Relaxed structures: C2/m Ga2O3(100) on P42/mnm GeO2(100)

3 cells of Ga2O3(100) on 4 of GeO2(100), with [001] along [001]; the film is strained by −1.0% and −3.5% in the plane and +2.8% along its normal. The learned potential PET-MAD placed the film on the substrate, for up to three pairs of terminations. DFT then relaxed up to 6 Å on each side of the interface, with the rest of the substrate held and the rest of the film rigid, and the same atoms of each slab alone.

The interface (48 Ga, 32 Ge and 136 O atoms), relaxed in r2SCAN+rVV10:
216
Lattice="5.7505 0 0 0 8.7991 0 0 0 56" pbc="T T F"
O 2.874 1.603 7.153
O 5.75 1.603 7.153
O 2.874 6.002 7.153
O 5.75 6.002 7.153
Ge 1.437 2.125 8.125
Ge 4.312 2.125 8.125
Ge 1.437 6.524 8.125
Ge 4.312 6.524 8.125
O 0 3.203 8.896
O 2.875 3.203 8.896
O 0 7.603 8.896
O 2.875 7.603 8.896
O 1.438 0.923 9.51
O 4.313 0.923 9.51
O 1.438 5.323 9.51
O 4.313 5.323 9.51
Ge 0 0.002 10.324
Ge 2.875 0.002 10.324
Ge 0 4.402 10.324
Ge 2.875 4.402 10.324
O 1.438 3.545 11.168
O 4.313 3.545 11.168
O 1.438 7.944 11.168
O 4.313 7.944 11.168
O 0 1.345 11.676
O 2.875 1.345 11.676
O 0 5.744 11.676
O 2.875 5.744 11.676
Ge 1.438 2.2 12.527
Ge 4.313 2.2 12.527
Ge 1.438 6.599 12.527
Ge 4.313 6.599 12.527
O 0 3.055 13.382
O 2.875 3.055 13.382
O 0 7.455 13.382
O 2.875 7.455 13.382
O 1.438 0.856 13.871
O 4.313 0.856 13.871
O 1.438 5.255 13.871
O 4.313 5.255 13.871
Ge 0 0 14.726
Ge 2.875 0 14.726
Ge 0 4.4 14.726
Ge 2.875 4.4 14.726
O 1.438 3.544 15.582
O 4.313 3.544 15.582
O 1.438 7.943 15.582
O 4.313 7.943 15.582
O 0 1.344 16.071
O 2.875 1.344 16.071
O 0 5.744 16.071
O 2.875 5.744 16.071
Ge 1.438 2.2 16.926
Ge 4.313 2.2 16.926
Ge 1.438 6.599 16.926
Ge 4.313 6.599 16.926
O 0 3.055 17.782
O 2.875 3.055 17.782
O 0 7.455 17.782
O 2.875 7.455 17.782
O 1.438 0.856 18.27
O 4.313 0.856 18.27
O 1.438 5.255 18.27
O 4.313 5.255 18.27
Ge 0 0 19.126
Ge 2.875 0 19.126
Ge 0 4.4 19.126
Ge 2.875 4.4 19.126
O 1.438 3.541 19.938
O 4.313 3.551 19.936
O 1.44 7.933 19.996
O 4.311 7.921 19.991
O 2.874 1.359 20.433
O 5.745 1.36 20.433
O 2.865 5.716 20.552
O 5.746 5.705 20.556
Ge 1.433 2.222 21.276
Ge 4.311 2.235 21.267
Ge 1.428 6.584 21.397
Ge 4.309 6.582 21.399
O 2.871 3.151 22.054
O 5.747 3.153 22.058
O 0 7.496 22.212
O 2.861 7.493 22.205
O 1.437 0.999 22.653
O 4.307 1.025 22.656
O 1.441 5.362 22.94
O 4.314 5.379 22.878
Ge 2.891 0.026 23.483
Ge 5.728 0.03 23.489
Ge 2.89 4.212 23.56
Ge 5.737 4.212 23.573
O 1.442 3.36 24.289
O 4.31 3.449 24.344
O 4.308 8.311 24.459
O 1.436 8.351 24.454
O 0.158 1.575 26.162
O 2.719 1.573 26.191
O 0.153 4.631 26.16
O 2.721 4.624 26.194
Ga 1.439 3.062 26.338
O 0.163 7.42 26.42
O 2.713 7.426 26.449
Ga 1.435 0.097 26.487
Ga 1.438 6.026 26.628
Ga 4.321 1.605 27.13
Ga 4.32 4.558 27.158
Ga 4.321 7.466 27.297
O 4.33 3.08 28.237
O 4.332 0.19 28.309
O 1.411 3.088 28.308
O 4.337 5.957 28.343
O 1.41 0.145 28.403
O 1.408 5.986 28.49
Ga 1.439 1.634 29.42
Ga 1.444 4.49 29.489
Ga 1.439 7.492 29.5
Ga 4.25 3.069 30.234
Ga 4.234 0.155 30.254
O 3.011 1.628 30.347
Ga 4.231 5.996 30.272
O 5.626 1.62 30.432
O 3.022 4.513 30.382
O 3.028 7.479 30.375
O 5.62 4.519 30.454
O 5.611 7.479 30.457
O 4.443 0.149 32.298
O 4.443 3.082 32.298
O 4.443 6.015 32.298
O 1.318 0.125 32.398
O 1.318 3.058 32.398
O 1.318 5.991 32.398
Ga 0.089 1.593 32.48
Ga 0.089 4.526 32.48
Ga 0.089 7.459 32.48
Ga 2.892 0.141 33.328
Ga 2.892 3.074 33.328
Ga 2.892 6.007 33.328
O 2.926 1.607 34.418
O 5.704 1.6 34.429
O 2.926 4.54 34.418
O 5.704 4.533 34.429
O 2.926 7.473 34.418
O 5.704 7.466 34.429
Ga 5.737 0.133 35.519
Ga 5.737 3.067 35.519
Ga 5.737 5.999 35.519
Ga 2.789 1.614 36.365
Ga 2.789 4.547 36.365
Ga 2.789 7.48 36.365
O 1.561 0.149 36.45
O 4.184 0.126 36.546
O 1.561 3.082 36.45
O 4.184 3.059 36.546
O 1.561 6.015 36.45
O 4.184 5.992 36.546
O 2.999 1.616 38.403
O 2.999 4.549 38.403
O 2.999 7.482 38.403
O 5.625 1.592 38.503
O 5.625 4.525 38.503
O 5.625 7.458 38.503
Ga 4.396 0.126 38.585
Ga 4.396 3.059 38.585
Ga 4.396 5.992 38.585
Ga 1.449 1.607 39.433
Ga 1.449 4.54 39.433
Ga 1.449 7.473 39.433
O 1.483 0.141 40.522
O 4.261 0.133 40.534
O 1.483 3.074 40.522
O 4.261 3.066 40.534
O 1.483 6.007 40.522
O 4.261 5.999 40.534
Ga 4.293 1.6 41.623
Ga 4.293 4.533 41.623
Ga 4.293 7.466 41.623
Ga 1.346 0.148 42.47
Ga 1.346 3.081 42.47
Ga 1.346 6.014 42.47
O 0.117 1.616 42.555
O 0.117 4.549 42.555
O 0.117 7.482 42.555
O 2.741 1.592 42.651
O 2.741 4.525 42.651
O 2.741 7.458 42.651
O 1.563 0.134 44.495
O 1.563 3.067 44.495
O 1.563 6 44.495
O 4.155 0.132 44.565
O 4.155 3.065 44.565
O 4.155 5.998 44.565
Ga 2.939 1.599 44.712
Ga 2.939 4.532 44.712
Ga 2.939 7.465 44.712
Ga 5.737 0.133 45.453
Ga 5.737 3.066 45.453
Ga 5.737 5.999 45.453
O 0.021 1.599 46.522
O 0.021 4.532 46.522
O 0.021 7.465 46.522
O 2.85 1.598 46.673
O 2.85 4.531 46.673
O 2.85 7.464 46.673
Ga 2.858 0.132 47.786
Ga 2.858 3.065 47.786
Ga 2.858 5.998 47.786
Ga 5.741 1.599 48.422
Ga 5.741 4.532 48.422
Ga 5.741 7.465 48.422
O 1.248 0.132 48.712
O 4.478 0.133 48.694
O 1.248 3.065 48.712
O 4.478 3.066 48.694
O 1.248 5.998 48.712
O 4.478 5.999 48.694

The strained slab of C2/m Ga2O3(100) alone (48 Ga and 72 O atoms), relaxed in r2SCAN+rVV10:
120
Lattice="5.7505 0 0 0 8.7991 0 0 0 35.84" pbc="T T F"
O 0.175 1.68 6.69
O 2.699 1.68 6.711
O 0.175 4.613 6.69
O 2.699 4.613 6.711
O 0.175 7.546 6.69
O 2.699 7.546 6.711
Ga 1.434 0.213 6.969
Ga 1.435 3.146 6.969
Ga 1.435 6.08 6.969
Ga 4.318 1.679 7.619
Ga 4.318 4.612 7.619
Ga 4.318 7.545 7.619
O 4.329 0.213 8.728
O 4.329 3.146 8.728
O 4.329 6.079 8.728
O 1.407 0.214 8.867
O 1.407 3.147 8.867
O 1.407 6.08 8.867
Ga 1.442 1.681 9.934
Ga 1.442 4.614 9.934
Ga 1.442 7.547 9.934
Ga 4.24 0.213 10.691
Ga 4.24 3.146 10.691
Ga 4.24 6.079 10.691
O 3.024 1.68 10.82
O 3.024 4.613 10.82
O 3.024 7.546 10.821
O 5.617 1.679 10.898
O 5.617 4.612 10.898
O 5.617 7.545 10.898
O 4.439 0.221 12.745
O 4.439 3.154 12.745
O 4.439 6.087 12.745
O 1.314 0.197 12.845
O 1.314 3.13 12.845
O 1.314 6.063 12.845
Ga 0.085 1.665 12.927
Ga 0.085 4.598 12.927
Ga 0.085 7.531 12.927
Ga 2.888 0.213 13.775
Ga 2.888 3.146 13.775
Ga 2.888 6.079 13.775
O 2.922 1.679 14.864
O 5.7 1.672 14.876
O 2.922 4.612 14.864
O 5.7 4.605 14.876
O 2.922 7.545 14.864
O 5.7 7.538 14.876
Ga 5.733 0.205 15.966
Ga 5.733 3.138 15.966
Ga 5.733 6.072 15.966
Ga 2.785 1.686 16.812
Ga 2.785 4.619 16.812
Ga 2.785 7.552 16.812
O 1.557 0.221 16.897
O 1.557 3.154 16.897
O 1.557 6.087 16.897
O 4.181 0.198 16.993
O 4.181 3.131 16.993
O 4.181 6.064 16.993
O 2.995 1.688 18.849
O 2.995 4.621 18.849
O 2.995 7.554 18.849
O 5.621 1.664 18.949
O 5.621 4.597 18.949
O 5.621 7.53 18.949
Ga 4.392 0.198 19.032
Ga 4.392 3.131 19.032
Ga 4.392 6.064 19.032
Ga 1.445 1.679 19.88
Ga 1.445 4.612 19.88
Ga 1.445 7.545 19.88
O 1.479 0.213 20.969
O 4.257 0.205 20.98
O 1.479 3.146 20.969
O 4.257 3.138 20.98
O 1.479 6.079 20.969
O 4.257 6.071 20.98
Ga 4.29 1.672 22.07
Ga 4.29 4.605 22.07
Ga 4.29 7.538 22.07
Ga 1.342 0.22 22.917
Ga 1.342 3.153 22.917
Ga 1.342 6.086 22.917
O 0.113 1.688 23.002
O 0.113 4.621 23.002
O 0.113 7.554 23.002
O 2.737 1.664 23.098
O 2.737 4.597 23.098
O 2.737 7.53 23.098
O 1.559 0.206 24.942
O 1.559 3.139 24.942
O 1.559 6.072 24.942
O 4.151 0.204 25.012
O 4.151 3.137 25.012
O 4.151 6.07 25.012
Ga 2.935 1.671 25.159
Ga 2.935 4.604 25.159
Ga 2.935 7.537 25.159
Ga 5.733 0.205 25.899
Ga 5.733 3.138 25.899
Ga 5.733 6.071 25.899
O 0.017 1.671 26.969
O 0.017 4.604 26.969
O 0.017 7.537 26.969
O 2.846 1.67 27.12
O 2.846 4.603 27.12
O 2.846 7.536 27.12
Ga 2.854 0.204 28.233
Ga 2.854 3.137 28.233
Ga 2.854 6.07 28.233
Ga 5.737 1.671 28.868
Ga 5.737 4.604 28.868
Ga 5.737 7.537 28.868
O 4.474 0.205 29.141
O 4.474 3.138 29.141
O 4.474 6.071 29.141
O 1.244 0.204 29.159
O 1.244 3.137 29.159
O 1.244 6.07 29.159
